Relaxed structures: amorphous SiO2/HfO2 with an oxide layer of 75% Tb and 25% W

Each slab has the added oxide between SiO2 below and HfO2 above. Learned potentials melted, quenched and relaxed it. DFT then relaxed only its middle, for up to 12 steps.

A slab (Hf24O111Si24Tb6W2), relaxed in r2SCAN:
167
Lattice="10.5 0 0 0 10.5 0 0 0 30" pbc="T T F"
O 3.533 9.895 5.402
O 1.272 0.677 5.491
O 3.287 2.171 5.458
O 9.991 2.781 5.845
O 3.229 7.18 5.751
Si 2.821 0.724 6.005
O 2.45 4.68 5.968
O 5.011 3.895 6.145
O 9.232 0.253 6.194
Si 0.002 1.269 6.252
O 7.404 2.807 6.301
Si 3.462 3.5 6.364
Si 3.416 8.642 6.432
Si 2.376 6.126 6.662
Si 8.826 3.444 6.772
O 0.836 6.633 6.824
O 8.62 5.064 6.871
Si 6.089 3.212 7.149
O 1.993 8.897 7.228
O 7.237 9.408 7.319
O 4.726 8.61 7.365
Si 8.752 9.887 7.493
O 3.221 0.674 7.611
O 6.768 6.92 7.565
O 9.786 8.64 7.666
O 0.48 1.343 7.811
Si 0.744 7.982 7.755
O 5.498 1.942 7.971
O 3.233 3.182 7.964
Si 7.53 5.58 7.987
Si 6.188 8.374 7.983
O 6.457 4.384 8.2
O 3.021 6.167 8.177
O 9.069 2.975 8.314
Si 3.953 1.817 8.513
O 8.807 0.345 8.812
Si 9.789 1.639 8.871
O 0.949 7.472 9.265
O 8.29 5.812 9.424
Si 2.313 6.622 9.581
O 6.187 8.479 9.617
O 3.864 1.856 10.133
O 3.324 7.786 10.099
O 10.439 1.745 10.319
O 2.039 5.483 10.646
O 6.919 0.301 10.828
O 4.84 4.382 10.96
Si 8.437 5.414 10.976
O 8.741 3.844 11.259
W 6.326 9.279 11.279
Si 4.263 2.913 11.381
Si 3.701 7.93 11.644
O 4.489 9.386 11.726
O 7.054 5.638 11.783
O 9.571 6.247 11.806
Tb 1.312 1.589 11.897
O 4.954 6.935 11.924
Si 5.492 5.42 12.037
O 5.522 2.22 12.146
O 7.579 8.351 12.123
O 2.924 3.029 12.248
Tb 1.277 5.329 12.619
O 2.508 7.651 12.638
Si 9.011 3.205 12.726
O 8.136 1.834 12.837
O 0.118 3.186 12.943
Si 6.58 1.576 13.151
O 6.238 10.437 13.306
O 1.012 0.151 13.419
Hf 9.105 7.494 13.434
O 5.191 4.865 13.525
O 8.383 4.085 13.949
O 9.258 9.364 13.994
O 0.349 6.875 14.053
O 2.662 5.371 14.38
O 3.851 9.647 14.617
Si 10.47 10.277 14.577
O 6.097 1.848 14.702
Si 4.224 5.226 14.811
O 8.093 6.48 14.862
Tb 2.36 7.678 14.85
W 5.335 10.445 15.044
Si 8.391 4.926 15.311
O 4.605 6.734 15.332
O 10.011 1.081 15.422
O 0.706 9.25 15.665
O 4.491 4.093 15.929
O 6.237 9.23 15.888
O 9.651 4.541 16.267
O 4.613 1.039 16.413
O 7.133 4.705 16.365
Tb 0.395 2.573 16.53
Tb 6.428 7.067 16.637
Hf 5.869 2.964 16.859
O 7.386 1.687 17.086
O 1.935 7.461 17.078
O 8.529 7.998 17.163
O 2.121 1.453 17.279
Hf 0.071 8.39 17.358
Si 3.581 1.072 17.758
O 4.809 7.183 18.265
O 4.406 2.373 18.366
O 9.705 2.617 18.45
Tb 8.581 4.711 18.4
O 3.954 10.162 18.528
Hf 3.031 8.122 18.65
O 9.508 9.946 18.592
O 6.594 3.651 18.734
O 10.001 6.676 18.651
O 6.949 9.792 18.733
Hf 8.117 1.017 18.75
O 1.312 9.227 18.801
O 7.177 6.392 18.923
Hf 8.207 8.193 19.238
O 1.336 4.385 19.646
O 2.238 6.934 19.931
Hf 5.491 6.651 20.128
O 1.453 1.257 20.193
O 6.717 1.34 20.157
Hf 0.307 2.842 20.228
Hf 5.324 2.88 20.164
Hf 0.536 6.107 20.244
Hf 5.496 10.043 20.19
Hf 0.305 10.167 20.25
O 9.383 1.159 20.641
O 9.435 4.627 20.621
O 4.667 4.786 20.606
O 6.73 8.234 20.632
O 4.234 8.349 20.577
O 4.294 1.186 20.743
O 9.664 8.28 20.701
O 0.205 2.965 22.333
O 5.452 2.97 22.316
O 0.204 6.467 22.333
O 5.453 6.472 22.312
O 0.203 9.963 22.33
O 5.451 9.973 22.316
O 2.927 2.97 22.514
O 8.178 2.973 22.521
O 2.924 6.47 22.51
O 8.181 6.475 22.522
O 2.924 9.967 22.511
O 8.177 9.976 22.523
Hf 4.044 1.219 22.797
Hf 9.295 1.223 22.817
Hf 4.043 4.722 22.797
Hf 9.296 4.723 22.817
Hf 4.043 8.22 22.795
Hf 9.295 8.225 22.816
Hf 1.464 2.966 23.912
Hf 6.705 2.974 23.904
Hf 1.463 6.467 23.912
Hf 6.705 6.474 23.901
Hf 1.462 9.965 23.91
Hf 6.703 9.975 23.905
O 0.172 1.216 24.285
O 2.614 1.216 24.329
O 5.414 1.226 24.273
O 7.855 1.226 24.339
O 0.167 4.715 24.29
O 2.61 4.721 24.329
O 5.412 4.727 24.271
O 7.852 4.724 24.334
O 0.168 8.223 24.289
O 2.612 8.214 24.329
O 5.412 8.224 24.269
O 7.852 8.226 24.335

A slab (Hf24O111Si24Tb6W2), relaxed in r2SCAN:
167
Lattice="10.5 0 0 0 10.5 0 0 0 30" pbc="T T F"
O 6.418 1.572 5.471
O 6.151 4.342 5.497
O 4.098 6.416 5.472
O 1.29 6.825 5.516
O 8.534 3.008 5.644
O 9.166 7.465 5.617
O 7.341 9.453 5.778
O 0.769 2.7 6.043
Si 6.956 3.012 6.04
O 6.619 6.899 6.048
O 4.811 10.078 6.036
O 10.021 4.987 6.106
Si 5.498 5.743 6.104
Si 6.309 0.128 6.23
Si 10.364 6.546 6.247
Si 2.75 7.057 6.211
Si 7.791 7.989 6.331
O 2.774 8.665 6.442
O 2.642 0.963 6.501
Si 9.867 3.431 6.451
Si 3.431 10.082 6.865
Si 2.055 2.389 6.999
O 3.116 3.634 7.02
O 5.06 5.32 7.611
O 2.64 6.227 7.605
O 6.863 2.955 7.674
O 6.517 0.387 7.815
O 10.346 6.828 7.858
O 8.091 8.083 7.939
O 9.66 3.035 8.026
Si 3.524 4.917 7.964
O 3.594 10.123 8.471
O 1.585 2.335 8.557
Si 6.589 1.735 8.701
Si 9.029 7.041 8.778
O 8.13 5.674 8.952
Si 0.229 2.836 9.204
O 5.188 2.08 9.461
O 3.59 4.366 9.476
O 7.76 1.56 9.81
O 0.385 4.223 10.043
O 6.167 4.258 10.079
Si 3.336 10.096 10.069
O 10.358 1.655 10.229
Si 4.747 3.481 10.249
O 9.449 7.542 10.26
Si 7.405 5.184 10.351
O 2.024 9.226 10.582
O 3.114 1.015 10.725
O 4.588 9.309 10.793
O 8.54 4.389 11.24
Si 7.627 1.083 11.329
O 6.816 6.392 11.284
O 6.96 10.137 11.425
Si 10.147 4.442 11.472
Si 10.387 1.586 11.827
O 4.284 3.352 11.766
Si 9.804 7.368 11.838
Si 5.526 9.677 12.037
O 6.777 2.247 12.137
O 10.491 5.895 12.086
Si 1.535 9.466 12.113
O 8.958 0.998 12.237
O 0.266 8.526 12.349
O 1.015 0.564 12.352
O 0.131 3.125 12.372
Tb 3.131 1.784 12.684
Si 6.984 7.043 12.754
O 8.505 7.58 12.773
O 4.995 0.461 12.904
O 5.892 8.316 12.929
O 2.601 9.272 13.292
W 6.204 2.032 13.87
O 6.678 6.178 14.082
O 4.66 2.594 14.488
O 6.774 0.51 14.689
O 2.374 1.128 14.718
O 7.388 3.002 14.798
Tb 5.353 7.418 15.306
Hf 2.474 9.788 15.34
O 2.135 4.34 15.548
O 4.655 9.573 15.554
O 3.212 6.98 15.931
O 9.207 7.055 15.885
O 7.077 8.887 16.034
O 0.647 9.323 15.981
Si 6.115 10.168 15.952
O 9.114 0.534 16.351
Tb 8.003 5.433 16.423
Hf 9.215 8.893 16.376
Tb 3.005 2.271 16.496
O 9.518 3.715 16.593
Hf 8.222 2.257 16.73
W 2.769 5.427 16.774
O 4.166 4.18 16.967
O 2.614 0.176 17.119
O 6.174 0.719 17.161
O 6.069 6.583 17.151
O 6.83 3.581 17.465
O 1.322 5.454 17.839
Tb 0.552 0.357 17.935
O 1.337 2.49 18.033
O 9.496 9.126 18.344
O 4.133 2.093 18.547
O 9.036 5.493 18.483
O 9.212 2.114 18.586
Hf 10.409 3.948 18.587
O 3.815 5.849 18.625
Hf 5.294 3.879 18.778
O 4.598 9.093 18.839
Hf 5.459 7.191 19.011
Hf 5.409 0.551 19.136
O 6.328 5.366 19.726
O 7.242 7.719 19.717
O 1.732 0.049 19.796
O 7.212 0.039 19.845
O 6.342 2.382 19.793
O 1.333 4.171 20.128
O 1.831 7.5 20.071
Tb 2.562 2.192 20.163
Hf 8.221 5.829 20.242
Hf 8.673 9.102 20.168
Hf 8.204 1.919 20.319
Hf 2.645 5.708 20.318
Hf 2.979 9.085 20.269
O 9.143 3.864 20.579
O 4.05 3.976 20.611
O 4.22 0.388 20.764
O 9.537 0.401 20.783
O 4.312 7.301 20.775
O 9.493 7.338 20.81
O 3.01 2.131 22.391
O 8.259 2.131 22.394
O 3.01 5.633 22.391
O 8.259 5.632 22.393
O 3.01 9.131 22.391
O 8.26 9.129 22.393
O 0.287 2.128 22.593
O 5.538 2.13 22.589
O 0.287 5.628 22.591
O 5.538 5.629 22.588
O 0.288 9.128 22.59
O 5.538 9.13 22.587
Hf 4.427 0.381 22.875
Hf 9.677 0.376 22.878
Hf 4.426 3.881 22.874
Hf 9.675 3.877 22.879
Hf 4.426 7.38 22.873
Hf 9.675 7.377 22.878
Hf 1.763 2.127 23.978
Hf 7.012 2.129 23.979
Hf 1.763 5.627 23.978
Hf 7.012 5.629 23.979
Hf 1.764 9.126 23.977
Hf 7.011 9.129 23.977
O 3.06 0.379 24.348
O 3.058 3.879 24.346
O 3.059 7.38 24.349
O 0.618 0.376 24.404
O 5.867 0.38 24.4
O 8.309 0.378 24.351
O 0.618 3.878 24.406
O 5.867 3.881 24.402
O 8.308 3.881 24.352
O 0.619 7.377 24.403
O 5.867 7.38 24.4
O 8.309 7.38 24.353

A slab (Hf24O111Si24Tb6W2), relaxed in r2SCAN:
167
Lattice="10.5 0 0 0 10.5 0 0 0 30" pbc="T T F"
O 2.559 4.74 5.45
O 5.259 4.156 5.519
O 4.433 6.752 5.463
O 10.474 4.151 5.787
Si 4.066 5.213 5.897
O 2.59 8.597 5.896
O 5.955 1.586 6.004
O 5.133 9.379 5.959
O 7.864 3.404 6.197
O 10.284 9.016 6.174
Si 4.122 8.143 6.302
Si 6.244 3.152 6.384
Si 1.242 4.993 6.401
O 0.971 6.608 6.433
O 7.634 10.082 6.46
Si 6.064 0.06 6.618
Si 1.165 8.214 6.604
Si 9.262 3.897 6.861
Si 8.955 9.348 7.1
O 3.843 5.244 7.496
O 9.126 5.378 7.503
O 8.441 7.936 7.674
O 5.896 3.523 7.929
O 4.256 7.725 7.901
O 1.379 4.453 7.953
O 5.434 0.229 8.117
O 9.848 2.943 8.076
O 1.408 8.662 8.137
O 6.817 6.023 8.277
O 9.446 10.3 8.314
Si 8.358 6.497 8.353
Si 3.867 6.323 8.69
Si 6.134 4.733 8.991
Si 0.545 3.571 9.05
O 1.679 2.362 9.259
O 2.535 6.694 9.502
Si 1.803 8.161 9.605
Si 5.594 0.551 9.687
O 4.857 5.539 9.733
O 7.213 0.707 9.83
O 8.904 6.561 9.848
Si 8.762 0.033 9.859
O 4.311 1.642 10.023
O 6.942 3.987 10.165
Si 2.84 2.274 10.372
O 2.805 9.191 10.351
O 0.4 4.325 10.459
O 0.499 8.084 10.463
O 8.643 9.063 10.629
O 9.649 1.038 10.716
O 5.239 9.88 10.764
Si 9.496 7.671 10.897
O 2.976 3.798 11.014
Si 3.895 9.4 11.503
O 1.973 1.569 11.608
Si 1.614 4.545 11.6
Si 6.977 4.113 11.808
O 6.62 5.625 12.162
O 2.166 5.939 12.151
O 9.715 6.941 12.291
Tb 9.959 2.251 12.438
O 5.599 3.283 12.37
O 8.266 3.443 12.428
O 4.186 8.092 12.423
Tb 4.555 5.66 12.521
O 3.419 10.376 12.71
O 0.845 3.952 12.895
Si 2.567 1.185 13.071
O 3.469 2.35 13.655
Tb 0.519 6.149 13.787
Si 5.005 2.9 13.871
O 1.275 0.943 14.041
Si 4.014 8.115 14.123
O 5.135 6.97 14.295
O 2.459 7.63 14.383
O 4.789 4.374 14.523
O 9.435 1.749 14.685
O 5.775 1.774 14.673
O 9.47 7.503 14.701
O 4.27 9.386 15.118
Si 0.211 0.916 15.335
O 10.069 4.371 15.38
O 8.022 9.592 15.707
O 7.466 4.188 15.764
O 0.19 9.871 15.821
Tb 6.162 0.176 15.979
Tb 5.726 5.794 16.008
W 8.897 3.238 16.079
W 9.123 8.271 16.211
Tb 2.273 8.71 16.304
O 0.526 1.877 16.592
O 7.72 1.68 16.679
O 7.751 7.088 16.68
O 4.003 7.044 16.779
O 0.446 7.462 16.76
O 9.116 3.412 17.933
O 9.172 8.58 18.247
O 5.754 0.519 18.289
O 2.443 0.496 18.398
O 5.899 5.777 18.403
O 2.49 3.037 18.464
O 5.76 3.048 18.461
O 2.371 8.343 18.469
O 5.876 8.322 18.475
Hf 0.781 1.784 18.623
O 2.282 5.841 18.602
O 9.403 0.844 18.691
Hf 7.546 1.878 18.68
O 9.356 6.01 18.651
Hf 4.113 7.11 18.745
Hf 0.636 7.072 18.781
Hf 7.566 7.161 18.822
Hf 4.114 1.923 18.922
O 0.48 3.328 19.932
Hf 2.331 4.443 20.003
Hf 5.852 4.459 19.996
Hf 9.34 4.537 19.994
Hf 2.353 9.705 20.021
Hf 5.848 9.695 19.981
Hf 9.335 9.805 19.989
O 7.675 3.352 20.115
O 0.524 8.595 20.141
O 4.1 8.604 20.249
O 7.645 8.604 20.277
O 0.732 0.612 20.425
O 7.482 0.616 20.381
O 4.113 3.308 20.371
O 4.148 5.806 20.416
O 4.123 0.609 20.456
O 0.602 5.798 20.509
O 7.526 5.859 20.46
O 2.349 4.7 22.122
O 5.851 4.701 22.122
O 9.352 4.7 22.121
O 2.351 9.949 22.124
O 9.353 9.95 22.124
O 5.849 9.95 22.123
O 2.351 1.975 22.316
O 5.851 1.976 22.318
O 9.348 1.976 22.316
O 2.35 7.227 22.314
O 5.851 7.227 22.317
O 9.35 7.226 22.316
Hf 0.599 0.861 22.605
Hf 4.1 0.86 22.607
Hf 7.599 0.861 22.607
Hf 0.599 6.111 22.604
Hf 4.1 6.112 22.604
Hf 7.6 6.112 22.605
Hf 2.351 3.446 23.705
Hf 5.851 3.447 23.705
Hf 9.35 3.447 23.705
Hf 2.35 8.696 23.706
Hf 5.851 8.697 23.707
Hf 9.351 8.697 23.707
O 0.6 2.3 24.128
O 4.1 2.3 24.131
O 7.6 2.299 24.134
O 0.599 4.741 24.078
O 4.099 4.741 24.078
O 7.602 4.74 24.078
O 0.601 7.549 24.13
O 4.099 7.549 24.13
O 7.601 7.548 24.132
O 0.601 9.991 24.081
O 4.1 9.991 24.082
O 7.6 9.989 24.081

A slab (Hf24O111Si24Tb6W2), relaxed in r2SCAN:
167
Lattice="10.5 0 0 0 10.5 0 0 0 30" pbc="T T F"
O 8.712 0.802 5.472
O 3.571 0.845 5.639
O 0.924 1.578 5.587
O 3.072 6.178 5.628
O 9.361 3.34 5.714
O 2.744 3.464 5.728
O 8.337 8.736 5.913
O 6.132 10.405 5.87
O 0.664 5.128 6.035
Si 9.87 1.815 6.051
O 8.807 6.131 6.123
O 4.128 8.732 6.098
Si 2.43 1.911 6.156
Si 7.721 10.218 6.215
Si 2.249 4.91 6.276
Si 4.583 10.281 6.397
Si 9.651 4.77 6.458
Si 3.612 7.319 6.684
Si 8.448 7.494 6.954
O 4.711 6.505 7.562
O 7.008 7.413 7.648
O 9.931 1.533 7.655
O 2.352 7.602 7.694
O 2.51 1.845 7.783
O 7.852 10.403 7.828
O 2.392 4.998 7.901
O 4.439 0.126 8
O 9.295 4.494 8.03
O 9.434 7.773 8.232
O 7.606 2.42 8.324
O 6.715 4.896 8.412
Si 6.062 6.389 8.422
Si 8.604 1.15 8.509
Si 2.115 6.365 8.732
Si 3.667 1.329 8.801
Si 7.96 3.932 8.783
O 4.771 2.489 9.178
O 0.642 6.416 9.421
Si 9.948 7.469 9.692
O 5.799 6.864 9.933
O 9.155 0.756 9.972
O 3.101 0.521 10.069
O 2.962 6.68 10.104
O 8.365 3.807 10.356
O 10.382 8.886 10.399
O 8.752 6.731 10.463
Si 4.596 3.028 10.73
O 4.663 4.613 10.689
Si 10.039 10.354 10.995
O 0.365 3.544 11.238
Si 5.429 5.947 11.21
O 2.901 2.683 11.273
O 0.92 0.694 11.475
Si 2.55 0.934 11.516
Si 9.308 3.772 11.682
Si 2.835 6.625 11.737
O 5.497 2.282 11.757
O 6.788 5.481 11.9
Si 8.195 6.313 11.935
Si 1.727 3.675 12.129
O 2.267 5.162 12.119
O 4.409 6.731 12.199
O 9.264 10.374 12.39
O 9.245 5.197 12.471
O 2.043 7.763 12.556
O 8.851 2.619 12.737
O 7.889 7.624 12.727
O 3.228 0.356 12.792
Tb 6.762 1.813 13.401
O 1.571 2.903 13.488
O 6.621 10.147 13.504
Tb 10.467 1.435 13.743
O 10.292 8.239 13.899
Hf 8.396 9.134 13.861
Si 1.323 7.87 14.08
Tb 4.504 9.681 14.229
O 1.615 6.397 14.737
O 9.28 0.164 15.02
O 6.314 3.151 14.973
O 2.151 8.991 14.967
O 7.244 8.286 15.381
O 4.973 0.74 15.63
O 9.99 2.695 15.735
O 3.494 4.867 15.991
Si 2.213 5.782 16.131
O 7.904 5.755 16.218
O 4.476 8.682 16.209
Tb 4.489 2.935 16.426
Tb 7.856 3.598 16.399
O 2.082 2.299 16.643
O 9.451 8.423 16.678
O 0.976 4.863 16.832
W 7.946 7.423 16.833
Hf 9.353 10.447 17.043
O 7.449 0.47 17.059
Hf 2.577 8.979 17.065
W 0.566 2.941 17.223
O 2.148 7.026 17.204
Hf 5.691 9.988 17.237
O 0.881 10.028 17.546
O 6.295 3.299 17.785
O 6.644 8.003 17.892
O 9.453 4.058 18.033
O 3.822 10.431 17.961
O 10.163 1.594 18.149
O 3.969 2.926 18.645
O 9.052 6.714 18.584
Hf 0.256 5.546 18.763
O 9.1 9.875 19.047
O 1.145 3.528 19.107
O 2.329 8.946 19.288
O 5.901 10.167 19.326
Hf 5.815 3.207 19.74
Hf 0.602 10.254 19.651
O 1.924 5.968 19.766
Tb 9.105 3.01 20.037
Hf 3.945 10.267 19.996
O 2.175 1.022 20.077
O 7.187 4.698 20.107
O 7.294 1.807 20.164
Hf 2.879 3.012 20.219
Hf 8.065 6.441 20.343
Hf 7.667 10.225 20.353
O 9.841 5.17 20.621
O 4.458 4.435 20.703
O 7.439 8.272 20.655
O 9.996 1.15 20.793
O 4.601 1.607 20.757
Hf 2.255 7.535 20.754
O 4.202 8.395 20.815
O 0.377 8.466 20.787
O 3.358 3.137 22.365
O 8.612 3.156 22.364
O 3.363 6.627 22.371
O 8.615 6.655 22.363
O 3.357 10.15 22.374
O 8.609 10.144 22.372
O 0.634 3.149 22.566
O 5.886 3.146 22.552
O 0.642 6.649 22.563
O 5.888 6.643 22.554
O 0.636 10.146 22.579
O 5.881 10.147 22.568
Hf 4.767 4.893 22.849
Hf 4.766 1.398 22.855
Hf 10.023 1.399 22.857
Hf 10.022 4.901 22.85
Hf 4.774 8.392 22.852
Hf 10.022 8.396 22.862
Hf 7.351 3.151 23.945
Hf 7.356 6.646 23.945
Hf 2.106 3.145 23.954
Hf 2.106 6.641 23.956
Hf 2.107 10.144 23.962
Hf 7.354 10.148 23.953
O 3.397 1.397 24.331
O 8.642 1.405 24.319
O 3.396 4.884 24.325
O 8.643 4.905 24.316
O 3.398 8.388 24.319
O 8.646 8.397 24.328
O 0.956 1.399 24.387
O 6.204 1.404 24.378
O 0.953 4.899 24.383
O 6.201 4.897 24.374
O 0.958 8.391 24.392
O 6.207 8.394 24.377

A slab (Hf24O111Si24Tb6W2), relaxed in r2SCAN:
167
Lattice="10.5 0 0 0 10.5 0 0 0 30" pbc="T T F"
O 4.519 5.859 5.387
O 6.736 7.377 5.526
O 4.384 8.617 5.489
O 4.951 3.143 5.721
O 5.227 0.574 5.923
O 8.844 5.83 5.864
Si 5.155 7.275 5.91
O 8.979 3.137 6.063
O 2.621 10.382 6.176
O 0.638 4.596 6.321
Si 4.517 4.554 6.378
Si 4.161 9.939 6.395
Si 8.043 7.101 6.461
O 9.036 8.365 6.523
O 8.569 0.456 6.569
O 1.422 2.11 6.631
Si 9.541 4.578 6.58
Si 5.426 1.963 6.739
Si 8.461 1.982 7.085
O 3.075 4.313 7.071
Si 1.598 0.597 7.211
Si 1.624 3.633 7.185
O 6.899 2.22 7.304
Si 9.264 9.726 7.359
O 0.322 10.137 7.404
O 5.689 4.797 7.485
O 5.017 7.252 7.536
O 7.51 6.721 7.958
O 4.37 9.854 8.035
O 4.508 1.939 8.092
O 9.303 4.631 8.213
Si 6.006 6.187 8.257
O 9.339 2.092 8.466
O 2.257 0.732 8.69
O 1.1 3.578 8.738
O 8.564 9.489 8.827
Si 3.866 0.668 8.876
Si 10.008 3.449 9.098
O 5.664 6.34 9.795
Si 9.175 9.399 10.33
O 3.976 0.669 10.497
O 10.379 8.3 10.482
O 9.939 3.017 10.68
O 9.616 0.346 10.868
O 10.381 5.599 11.087
O 7.959 8.878 11.266
Si 5.624 6.191 11.382
O 1.457 1.254 11.453
Si 0.199 7.088 11.533
Si 10.38 1.585 11.552
O 3.356 2.98 11.555
O 5.355 4.641 11.638
Si 3.068 1.397 11.684
O 7.142 6.457 11.917
O 1.74 7.205 12.042
O 4.453 7.108 12.086
Si 7.987 7.749 12.405
Si 4.201 3.942 12.525
Tb 9.556 4.285 12.623
O 9.53 7.309 12.767
Si 3.046 6.685 12.884
O 9.827 2.121 12.956
O 3.161 5.089 13.037
O 3.511 0.876 13.146
O 4.952 3.203 13.698
O 7.181 8.269 13.685
O 0.789 4.361 14.07
O 8.241 4.829 14.35
O 2.931 7.402 14.324
Tb 3.265 9.588 14.348
O 1.088 9.833 14.281
O 5.555 10.237 14.662
O 8.838 9.868 14.832
Tb 4.832 1.837 15.206
W 6.869 9.057 15.343
Si 10.408 9.494 15.287
O 6.913 2.682 15.446
Si 7.101 4.295 15.392
O 5.811 5.302 15.396
O 2.899 3.066 15.729
W 1.274 3.802 15.676
O 5.33 7.918 15.746
O 0.129 7.947 15.802
Tb 9.205 6.288 16.032
Tb 8.742 1.332 16.082
O 0.07 2.622 16.088
O 7.724 7.798 16.314
Si 5.283 6.433 16.452
O 3.328 9.752 16.536
O 0.713 5.279 16.636
Tb 2.187 7.623 16.634
O 10.494 10.432 16.633
O 7.132 10.37 16.657
O 7.794 4.69 16.797
O 3.75 5.994 16.803
O 5.913 6.434 17.973
O 5.33 1.123 18.279
O 8.831 1.174 18.307
O 9.16 6.34 18.345
O 1.793 8.912 18.443
O 1.944 0.977 18.475
O 1.977 3.781 18.491
O 5.435 3.944 18.541
O 5.455 9.073 18.549
O 1.922 6.34 18.554
O 8.908 9.144 18.622
Hf 3.682 10.325 18.576
O 9.088 3.844 18.725
Hf 3.641 5.007 18.746
Hf 0.178 10.351 18.694
Hf 7.316 5.004 18.786
Hf 7.134 10.322 18.774
Hf 0.264 5.075 18.961
Hf 1.966 2.343 20.017
Hf 5.391 2.417 19.967
O 3.895 6.505 20.041
Hf 5.54 7.711 19.991
Hf 8.992 7.697 20
Hf 8.915 2.382 20.054
O 7.244 6.525 20.149
Hf 1.957 7.714 20.072
O 0.133 1.268 20.187
O 3.718 1.257 20.214
O 7.128 1.266 20.2
O 0.196 6.514 20.375
O 3.64 9.044 20.378
O 0.245 9.052 20.444
O 0.317 3.777 20.535
O 3.671 3.788 20.458
O 7.19 3.777 20.464
O 7.186 9.047 20.476
O 1.961 7.898 22.128
O 5.454 7.893 22.132
O 8.953 7.894 22.129
O 1.964 2.641 22.153
O 5.457 2.639 22.154
O 8.951 2.639 22.155
O 1.961 5.168 22.338
O 5.456 5.166 22.349
O 8.957 5.165 22.344
O 1.963 10.425 22.326
O 5.466 10.422 22.329
O 8.961 10.423 22.327
Hf 0.209 4.053 22.636
Hf 3.708 4.05 22.64
Hf 7.206 4.052 22.642
Hf 0.212 9.308 22.607
Hf 3.713 9.305 22.608
Hf 7.211 9.305 22.611
Hf 1.964 1.384 23.73
Hf 5.463 1.384 23.733
Hf 8.961 1.383 23.732
Hf 1.96 6.646 23.717
Hf 5.457 6.646 23.724
Hf 8.958 6.646 23.719
O 0.213 0.236 24.145
O 3.714 0.234 24.145
O 7.215 0.235 24.15
O 0.21 2.679 24.106
O 3.71 2.678 24.115
O 7.206 2.68 24.116
O 0.208 7.938 24.078
O 3.706 7.938 24.086
O 7.206 7.938 24.087
O 0.211 5.498 24.153
O 3.705 5.496 24.161
O 7.209 5.498 24.159
